Relaxed structures: P6/mmm LaGa2(0001) on Pnma BeAl2O4(100)

6 cells of LaGa2(0001) on 4 of BeAl2O4(100), with [11-20] along [001]; the film is strained by +3.1% and −1.9% in the plane and −0.4% along its normal. The learned potential PET-MAD placed the film on the substrate, for up to three pairs of terminations. DFT then relaxed up to 6 Å on each side of the interface, with the rest of the substrate held and the rest of the film rigid, and the same atoms of each slab alone.

The interface (64 Al, 32 Be, 36 Ga, 18 La and 128 O atoms), relaxed in r2SCAN+rVV10:
278
Lattice="4.4146 0 0 0 21.8412 0 0 0 43.2" pbc="T T F"
O 3.308 0.085 6.649
O 3.307 2.645 6.649
O 3.308 5.545 6.649
O 3.307 8.106 6.649
O 3.308 11.005 6.649
O 3.307 13.566 6.649
O 3.308 16.466 6.649
O 3.307 19.026 6.649
Al 2.491 4.096 6.664
Al 2.491 9.556 6.664
Al 2.491 15.016 6.664
Al 2.491 20.477 6.664
Be 2.554 1.365 7.22
Be 2.554 6.825 7.22
Be 2.554 12.286 7.22
Be 2.554 17.746 7.22
O 1.054 1.364 7.486
O 1.054 6.824 7.486
O 1.054 12.285 7.486
O 1.054 17.745 7.486
O 1.066 4.095 7.586
O 1.066 9.555 7.586
O 1.066 15.015 7.586
O 1.066 20.476 7.586
Al 0.044 0.066 8.196
Al 0.044 2.663 8.196
Al 0.044 5.526 8.196
Al 0.044 8.123 8.196
Al 0.044 10.987 8.196
Al 0.044 13.583 8.196
Al 0.044 16.447 8.196
Al 0.044 19.044 8.196
O 3.315 1.364 8.854
O 3.315 6.825 8.854
O 3.315 12.285 8.854
O 3.315 17.745 8.854
O 3.457 4.095 9.005
O 3.457 9.555 9.005
O 3.457 15.015 9.005
O 3.457 20.475 9.005
Be 1.917 4.094 9.228
Be 1.917 9.554 9.228
Be 1.917 15.015 9.228
Be 1.917 20.475 9.228
O 1.133 2.83 9.784
O 1.133 5.359 9.784
O 1.133 8.29 9.784
O 1.133 10.819 9.784
O 1.133 13.751 9.784
O 1.133 16.28 9.784
O 1.133 19.211 9.784
O 1.133 21.74 9.784
Al 2.197 1.364 10.333
Al 2.197 6.824 10.333
Al 2.197 12.284 10.333
Al 2.197 17.745 10.333
Al 4.389 4.095 10.777
Al 4.389 9.555 10.777
Al 4.389 15.015 10.777
Al 4.389 20.475 10.777
O 3.34 0.083 11.371
O 3.34 2.647 11.371
O 3.34 5.544 11.371
O 3.34 8.107 11.371
O 3.34 11.004 11.371
O 3.34 13.567 11.371
O 3.34 16.464 11.371
O 3.34 19.028 11.371
Be 4.123 1.365 12.033
Be 4.123 6.825 12.033
Be 4.123 12.286 12.033
Be 4.123 17.746 12.033
O 1.267 1.365 12.056
O 1.267 6.825 12.056
O 1.267 12.286 12.056
O 1.267 17.746 12.056
O 1.067 4.095 12.274
O 1.067 9.556 12.274
O 1.067 15.016 12.274
O 1.067 20.476 12.274
Al 2.207 0 12.903
Al 2.207 2.73 12.903
Al 2.207 5.46 12.903
Al 2.207 8.191 12.903
Al 2.207 10.921 12.903
Al 2.207 13.651 12.903
Al 2.207 16.381 12.903
Al 2.207 19.111 12.903
O 3.348 1.365 13.533
O 3.348 6.825 13.533
O 3.348 12.286 13.533
O 3.348 17.746 13.533
Be 0.291 4.095 13.774
O 3.148 4.095 13.751
Be 0.291 9.556 13.774
O 3.148 9.556 13.751
Be 0.291 15.016 13.774
O 3.148 15.016 13.751
Be 0.291 20.476 13.774
O 3.148 20.476 13.751
O 1.075 2.813 14.435
O 1.075 5.377 14.435
O 1.075 8.274 14.435
O 1.075 10.837 14.435
O 1.075 13.734 14.435
O 1.075 16.298 14.435
O 1.075 19.194 14.435
O 1.075 21.758 14.435
Al 0.022 1.365 15.036
Al 0.022 6.825 15.036
Al 0.022 12.286 15.036
Al 0.022 17.746 15.036
Al 2.23 4.095 15.459
Al 2.23 9.556 15.459
Al 2.23 15.016 15.459
Al 2.23 20.476 15.459
O 3.282 0.083 16.06
O 3.282 2.647 16.06
O 3.282 5.544 16.06
O 3.282 8.107 16.06
O 3.282 11.004 16.06
O 3.282 13.567 16.06
O 3.282 16.464 16.06
O 3.282 19.028 16.06
O 0.941 1.365 16.745
Be 2.499 1.365 16.721
O 0.941 6.825 16.745
Be 2.499 6.825 16.721
O 0.941 12.286 16.745
Be 2.499 12.286 16.721
O 0.941 17.746 16.745
Be 2.499 17.746 16.721
O 1.141 4.095 16.963
O 1.141 9.556 16.963
O 1.141 15.016 16.963
O 1.141 20.476 16.963
Al 0 0 17.592
Al 0 2.73 17.592
Al 0 5.46 17.592
Al 0 8.191 17.592
Al 0 10.921 17.592
Al 0 13.651 17.592
Al 0 16.381 17.592
Al 0 19.111 17.592
O 3.274 1.365 18.221
O 3.274 6.825 18.221
O 3.274 12.286 18.221
O 3.274 17.746 18.221
O 3.474 4.095 18.439
O 3.474 9.556 18.439
O 3.474 15.016 18.439
O 3.474 20.476 18.439
Be 1.916 4.095 18.463
Be 1.916 9.556 18.463
Be 1.916 15.016 18.463
Be 1.916 20.476 18.463
O 1.133 2.813 19.124
O 1.133 5.377 19.124
O 1.133 8.274 19.124
O 1.133 10.837 19.124
O 1.133 13.734 19.124
O 1.133 16.298 19.124
O 1.133 19.194 19.124
O 1.133 21.758 19.124
Al 2.184 1.373 19.734
Al 2.177 6.825 19.732
Al 2.184 12.277 19.734
Al 2.188 17.746 19.735
Al 4.402 15.023 20.145
Al 4.402 20.47 20.145
Al 4.392 4.092 20.152
Al 4.392 9.559 20.152
O 3.354 0.086 20.743
O 3.338 5.539 20.736
O 3.338 8.112 20.736
O 3.354 13.565 20.743
O 3.352 16.464 20.743
O 3.352 19.028 20.743
O 3.348 2.643 20.761
O 3.348 11.008 20.761
Be 4.111 6.826 21.345
O 1.273 1.369 21.445
Be 4.129 1.369 21.382
O 1.251 6.826 21.443
O 1.273 12.283 21.446
Be 4.129 12.283 21.382
O 1.28 17.746 21.443
Be 4.134 17.746 21.38
O 1.089 15.029 21.647
O 1.089 20.463 21.646
O 1.091 4.09 21.662
O 1.091 9.561 21.662
Al 2.211 5.427 22.312
Al 2.211 8.224 22.312
Al 2.229 13.684 22.264
Al 2.236 16.367 22.31
Al 2.236 19.125 22.31
Al 2.229 21.808 22.264
Al 2.225 2.747 22.351
Al 2.225 10.904 22.352
O 3.276 6.826 22.85
O 3.306 1.345 22.919
O 3.306 12.307 22.92
O 3.347 17.746 22.885
Be 0.325 4.096 23.102
O 3.2 4.099 23.124
Be 0.325 9.555 23.102
O 3.199 9.552 23.125
Be 0.318 15.045 23.131
O 3.19 15.009 23.127
Be 0.318 20.448 23.13
O 3.19 20.483 23.127
O 0.979 2.777 23.828
O 1.016 5.416 23.841
O 1.016 8.236 23.842
O 0.979 10.874 23.829
O 1.048 13.714 23.756
O 1.066 16.316 23.814
O 1.066 19.176 23.814
O 1.048 21.778 23.755
Al 4.391 6.826 24.19
Al 0.08 1.302 24.263
Al 0.08 12.349 24.264
Al 0.084 17.746 24.279
La 2.162 14.787 25.624
La 2.162 20.707 25.624
La 4.165 3.859 25.852
La 4.165 9.792 25.854
La 1.977 6.825 26.316
Ga 4.241 0.987 26.927
Ga 4.241 12.664 26.932
La 4.214 17.748 27.354
Ga 2.019 1.839 28
Ga 2.019 11.809 28.002
Ga 1.967 4.362 28.132
Ga 1.967 9.287 28.133
Ga 4.238 14.732 28.423
Ga 2.015 16.154 28.376
Ga 2.015 19.341 28.376
Ga 4.238 20.766 28.425
Ga 4.175 5.596 28.534
Ga 4.175 8.053 28.533
La 4.214 2.913 30.226
La 4.214 10.733 30.228
La 1.978 6.824 30.542
La 4.227 17.745 30.526
La 2.014 14.081 30.59
La 2.014 21.41 30.592
Ga 4.212 0.77 32.731
Ga 2.004 1.958 32.731
Ga 2.005 4.41 32.731
Ga 4.212 5.599 32.731
Ga 4.212 8.05 32.731
Ga 2.004 9.239 32.731
Ga 2.005 11.69 32.731
Ga 4.212 12.879 32.731
Ga 4.212 15.33 32.731
Ga 2.004 16.519 32.731
Ga 2.005 18.971 32.731
Ga 4.212 20.159 32.731
La 4.219 3.183 34.897
La 2.011 6.824 34.897
La 4.219 10.464 34.897
La 2.011 14.104 34.897
La 4.219 17.744 34.897
La 2.011 21.384 34.897
Ga 4.215 0.76 36.775
Ga 2.007 1.952 36.779
Ga 2.008 4.4 36.775
Ga 4.215 5.592 36.779
Ga 4.215 8.04 36.775
Ga 2.007 9.232 36.779
Ga 2.008 11.681 36.775
Ga 4.215 12.872 36.779
Ga 4.215 15.321 36.775
Ga 2.007 16.513 36.779
Ga 2.008 18.961 36.775
Ga 4.215 20.153 36.779

The strained slab of P6/mmm LaGa2(0001) alone (36 Ga and 18 La atoms), relaxed in r2SCAN+rVV10:
54
Lattice="4.4146 0 0 0 21.8412 0 0 0 24" pbc="T T F"
La 4.298 3.204 6.682
La 2.09 6.843 6.682
La 4.298 10.485 6.683
La 2.09 14.124 6.683
La 4.298 17.763 6.683
La 2.09 21.405 6.683
Ga 4.298 0.785 8.658
Ga 2.091 1.972 8.718
Ga 2.091 4.425 8.658
Ga 4.298 5.612 8.719
Ga 4.298 8.065 8.659
Ga 2.091 9.253 8.714
Ga 2.091 11.705 8.663
Ga 4.298 12.893 8.715
Ga 4.298 15.346 8.662
Ga 2.091 16.533 8.715
Ga 2.091 18.986 8.659
Ga 4.298 20.174 8.716
La 4.298 3.193 10.978
La 2.091 6.833 10.978
La 4.298 10.473 10.978
La 2.091 14.114 10.978
La 4.298 17.754 10.978
La 2.091 21.394 10.978
Ga 4.297 0.777 13.162
Ga 2.089 1.966 13.162
Ga 2.09 4.418 13.162
Ga 4.296 5.606 13.162
Ga 4.297 8.058 13.162
Ga 2.089 9.247 13.162
Ga 2.09 11.698 13.162
Ga 4.296 12.887 13.162
Ga 4.297 15.338 13.162
Ga 2.089 16.527 13.162
Ga 2.09 18.978 13.162
Ga 4.296 20.167 13.162
La 4.304 3.191 15.328
La 2.096 6.831 15.328
La 4.304 10.472 15.328
La 2.096 14.112 15.328
La 4.304 17.752 15.328
La 2.096 21.392 15.328
Ga 4.3 0.768 17.206
Ga 2.092 1.96 17.21
Ga 2.093 4.408 17.206
Ga 4.3 5.6 17.21
Ga 4.3 8.048 17.206
Ga 2.092 9.24 17.21
Ga 2.093 11.688 17.206
Ga 4.3 12.88 17.21
Ga 4.3 15.329 17.206
Ga 2.092 16.52 17.21
Ga 2.093 18.969 17.206
Ga 4.3 20.161 17.21

The interface (64 Al, 32 Be, 36 Ga, 18 La and 128 O atoms), relaxed in r2SCAN+rVV10:
278
Lattice="4.4146 0 0 0 21.8412 0 0 0 43.2" pbc="T T F"
O 3.308 0.085 6.513
O 3.307 2.645 6.513
Al 2.491 4.096 6.528
O 3.308 5.545 6.513
O 3.307 8.106 6.513
Al 2.491 9.556 6.528
O 3.308 11.005 6.513
O 3.307 13.566 6.513
Al 2.491 15.016 6.528
O 3.308 16.466 6.513
O 3.307 19.026 6.513
Al 2.491 20.477 6.528
Be 2.554 1.365 7.084
Be 2.554 6.825 7.084
Be 2.554 12.286 7.084
Be 2.554 17.746 7.084
O 1.054 1.364 7.35
O 1.054 6.824 7.35
O 1.054 12.285 7.35
O 1.054 17.745 7.35
O 1.066 4.095 7.45
O 1.066 9.555 7.45
O 1.066 15.015 7.45
O 1.066 20.476 7.45
Al 0.044 0.066 8.06
Al 0.044 2.663 8.06
Al 0.044 5.526 8.06
Al 0.044 8.123 8.06
Al 0.044 10.987 8.06
Al 0.044 13.583 8.06
Al 0.044 16.447 8.06
Al 0.044 19.044 8.06
O 3.315 1.364 8.718
O 3.315 6.825 8.718
O 3.315 12.285 8.718
O 3.315 17.745 8.718
O 3.457 4.095 8.869
O 3.457 9.555 8.869
O 3.457 15.015 8.869
O 3.457 20.475 8.869
Be 1.917 4.094 9.092
Be 1.917 9.554 9.092
Be 1.917 15.015 9.092
Be 1.917 20.475 9.092
O 1.133 2.83 9.648
O 1.133 5.359 9.649
O 1.133 8.29 9.648
O 1.133 10.819 9.649
O 1.133 13.751 9.648
O 1.133 16.28 9.649
O 1.133 19.211 9.648
O 1.133 21.74 9.649
Al 2.197 1.364 10.197
Al 2.197 6.824 10.197
Al 2.197 12.284 10.197
Al 2.197 17.745 10.197
Al 4.389 4.095 10.641
Al 4.389 9.555 10.641
Al 4.389 15.015 10.641
Al 4.389 20.475 10.641
O 3.34 0.083 11.236
O 3.34 2.647 11.236
O 3.34 5.544 11.236
O 3.34 8.107 11.236
O 3.34 11.004 11.236
O 3.34 13.567 11.236
O 3.34 16.464 11.236
O 3.34 19.028 11.236
O 1.267 1.365 11.92
Be 4.123 1.365 11.896
O 1.267 6.825 11.92
Be 4.123 6.825 11.896
O 1.267 12.286 11.92
Be 4.123 12.286 11.896
O 1.267 17.746 11.92
Be 4.123 17.746 11.896
O 1.067 4.095 12.138
O 1.067 9.556 12.138
O 1.067 15.016 12.138
O 1.067 20.476 12.138
Al 2.207 0 12.767
Al 2.207 2.73 12.767
Al 2.207 5.46 12.767
Al 2.207 8.191 12.767
Al 2.207 10.921 12.767
Al 2.207 13.651 12.767
Al 2.207 16.381 12.767
Al 2.207 19.111 12.767
O 3.348 1.365 13.397
O 3.348 6.825 13.397
O 3.348 12.286 13.397
O 3.348 17.746 13.397
Be 0.291 4.095 13.638
O 3.148 4.095 13.615
Be 0.291 9.556 13.638
O 3.148 9.556 13.615
Be 0.291 15.016 13.638
O 3.148 15.016 13.615
Be 0.291 20.476 13.638
O 3.148 20.476 13.615
O 1.075 2.813 14.299
O 1.075 5.377 14.299
O 1.075 8.274 14.299
O 1.075 10.837 14.299
O 1.075 13.734 14.299
O 1.075 16.298 14.299
O 1.075 19.194 14.299
O 1.075 21.758 14.299
Al 0.022 1.365 14.9
Al 0.022 6.825 14.9
Al 0.022 12.286 14.9
Al 0.022 17.746 14.9
Al 2.23 4.095 15.323
Al 2.23 9.556 15.323
Al 2.23 15.016 15.323
Al 2.23 20.476 15.323
O 3.282 0.083 15.924
O 3.282 2.647 15.924
O 3.282 5.544 15.924
O 3.282 8.107 15.924
O 3.282 11.004 15.924
O 3.282 13.567 15.924
O 3.282 16.464 15.924
O 3.282 19.028 15.924
O 0.941 1.365 16.609
Be 2.499 1.365 16.585
O 0.941 6.825 16.609
Be 2.499 6.825 16.585
O 0.941 12.286 16.609
Be 2.499 12.286 16.585
O 0.941 17.746 16.609
Be 2.499 17.746 16.585
O 1.141 4.095 16.827
O 1.141 9.556 16.827
O 1.141 15.016 16.827
O 1.141 20.476 16.827
Al 0 0 17.456
Al 0 2.73 17.456
Al 0 5.46 17.456
Al 0 8.191 17.456
Al 0 10.921 17.456
Al 0 13.651 17.456
Al 0 16.381 17.456
Al 0 19.111 17.456
O 3.274 1.365 18.085
O 3.274 6.825 18.085
O 3.274 12.286 18.085
O 3.274 17.746 18.085
Be 1.916 4.095 18.327
O 3.474 4.095 18.303
Be 1.916 9.556 18.327
O 3.474 9.556 18.303
Be 1.916 15.016 18.327
O 3.474 15.016 18.303
Be 1.916 20.476 18.327
O 3.474 20.476 18.303
O 1.133 2.813 18.988
O 1.133 5.377 18.988
O 1.133 8.274 18.988
O 1.133 10.837 18.988
O 1.133 13.734 18.988
O 1.133 16.298 18.988
O 1.133 19.194 18.988
O 1.133 21.758 18.988
Al 2.18 1.364 19.587
Al 2.184 6.834 19.592
Al 2.184 12.277 19.592
Al 2.18 17.747 19.587
Al 4.395 4.1 20.008
Al 4.403 9.556 20.035
Al 4.395 15.011 20.008
Al 4.392 20.476 20.026
O 3.334 0.079 20.597
O 3.338 2.635 20.591
O 3.351 5.549 20.594
O 3.351 8.085 20.603
O 3.351 11.026 20.602
O 3.351 13.563 20.594
O 3.338 16.477 20.592
O 3.334 19.033 20.597
Be 4.114 1.358 21.205
Be 4.137 6.825 21.207
Be 4.137 12.287 21.207
Be 4.115 17.754 21.206
O 1.254 1.345 21.313
O 1.273 6.805 21.326
O 1.273 12.307 21.326
O 1.255 17.767 21.313
O 1.076 4.119 21.515
O 1.108 9.556 21.506
O 1.076 14.993 21.515
O 1.049 20.477 21.6
Al 2.25 5.416 22.135
Al 2.25 13.696 22.136
Al 2.21 2.763 22.151
Al 2.236 8.236 22.181
Al 2.236 10.876 22.181
Al 2.21 16.349 22.151
Al 2.229 19.155 22.168
Al 2.229 21.799 22.168
O 3.286 1.353 22.74
O 3.286 17.759 22.74
O 3.292 6.794 22.788
O 3.293 12.317 22.788
O 3.193 4.087 22.914
O 3.235 9.556 22.907
O 3.193 15.025 22.914
Be 0.299 4.068 23.004
Be 0.299 15.044 23.005
O 3.177 20.477 22.956
Be 0.34 9.556 23.091
Be 0.277 20.477 23.134
O 1.038 2.791 23.607
O 1.063 8.219 23.637
O 1.063 10.893 23.637
O 1.038 16.321 23.607
O 1.005 5.363 23.778
O 1.005 13.749 23.779
O 1.013 19.139 23.795
O 1.013 21.815 23.795
Al 0.052 1.455 24.011
Al 0.096 6.869 24.026
Al 0.097 12.243 24.026
Al 0.052 17.658 24.012
Ga 1.334 4.713 25.647
Ga 1.333 14.406 25.647
Ga 1.357 19.252 25.833
Ga 1.358 21.707 25.833
Ga 3.512 3.452 25.966
Ga 3.511 15.667 25.966
Ga 3.513 1.073 26.322
Ga 3.547 8.352 26.284
Ga 3.546 10.771 26.285
Ga 3.512 18.045 26.322
Ga 1.336 7.171 26.443
Ga 1.334 11.951 26.448
La 3.526 5.799 27.942
La 3.524 13.324 27.944
La 1.317 2.315 28.071
La 1.317 16.805 28.071
La 3.521 20.48 28.07
La 1.349 9.56 28.218
Ga 3.53 1.054 30.338
Ga 3.531 3.505 30.338
Ga 1.323 4.694 30.338
Ga 1.323 7.146 30.338
Ga 3.53 8.335 30.338
Ga 3.531 10.786 30.338
Ga 1.323 11.975 30.338
Ga 1.323 14.426 30.338
Ga 3.53 15.615 30.338
Ga 3.531 18.066 30.338
Ga 1.323 19.255 30.338
Ga 1.323 21.707 30.338
La 1.332 2.279 32.472
La 3.539 5.92 32.472
La 1.332 9.56 32.472
La 3.539 13.2 32.472
La 1.332 16.84 32.472
La 3.539 20.48 32.472
Ga 3.534 1.052 34.793
Ga 3.534 3.501 34.785
Ga 1.327 4.692 34.793
Ga 1.327 7.141 34.785
Ga 3.534 8.332 34.793
Ga 3.534 10.781 34.785
Ga 1.327 11.972 34.793
Ga 1.327 14.422 34.785
Ga 3.534 15.612 34.793
Ga 3.534 18.062 34.785
Ga 1.327 19.253 34.793
Ga 1.327 21.702 34.785
La 1.324 2.28 36.695
La 3.532 5.92 36.695
La 1.324 9.56 36.695
La 3.532 13.2 36.695
La 1.324 16.84 36.695
La 3.532 20.481 36.695

The strained slab of P6/mmm LaGa2(0001) alone (36 Ga and 18 La atoms), relaxed in r2SCAN+rVV10:
54
Lattice="4.4146 0 0 0 21.8412 0 0 0 24" pbc="T T F"
Ga 3.486 1.066 6.66
Ga 3.486 3.509 6.66
Ga 1.278 4.706 6.66
Ga 1.278 7.149 6.66
Ga 3.486 8.346 6.659
Ga 3.486 10.789 6.66
Ga 1.278 11.986 6.66
Ga 1.278 14.43 6.66
Ga 3.486 15.627 6.66
Ga 3.486 18.07 6.66
Ga 1.278 19.267 6.66
Ga 1.278 21.71 6.66
La 1.279 2.288 8.569
La 3.486 5.928 8.569
La 1.279 9.568 8.569
La 3.486 13.208 8.569
La 1.279 16.848 8.569
La 3.486 20.489 8.57
Ga 3.484 1.062 10.864
Ga 3.484 3.513 10.864
Ga 1.277 4.702 10.864
Ga 1.277 7.153 10.864
Ga 3.484 8.342 10.864
Ga 3.484 10.794 10.864
Ga 1.277 11.983 10.864
Ga 1.277 14.434 10.864
Ga 3.484 15.623 10.864
Ga 3.484 18.074 10.864
Ga 1.277 19.263 10.864
Ga 1.277 21.714 10.864
La 1.286 2.287 12.998
La 3.493 5.927 12.998
La 1.286 9.567 12.998
La 3.493 13.208 12.998
La 1.286 16.848 12.998
La 3.493 20.488 12.998
Ga 3.488 1.059 15.319
Ga 3.487 3.509 15.311
Ga 1.28 4.699 15.319
Ga 1.28 7.149 15.311
Ga 3.488 8.34 15.319
Ga 3.487 10.789 15.311
Ga 1.28 11.98 15.319
Ga 1.28 14.429 15.311
Ga 3.488 15.62 15.319
Ga 3.487 18.07 15.311
Ga 1.28 19.26 15.319
Ga 1.28 21.71 15.311
La 1.278 2.287 17.221
La 3.485 5.928 17.221
La 1.278 9.568 17.221
La 3.485 13.208 17.221
La 1.278 16.848 17.221
La 3.485 20.488 17.221
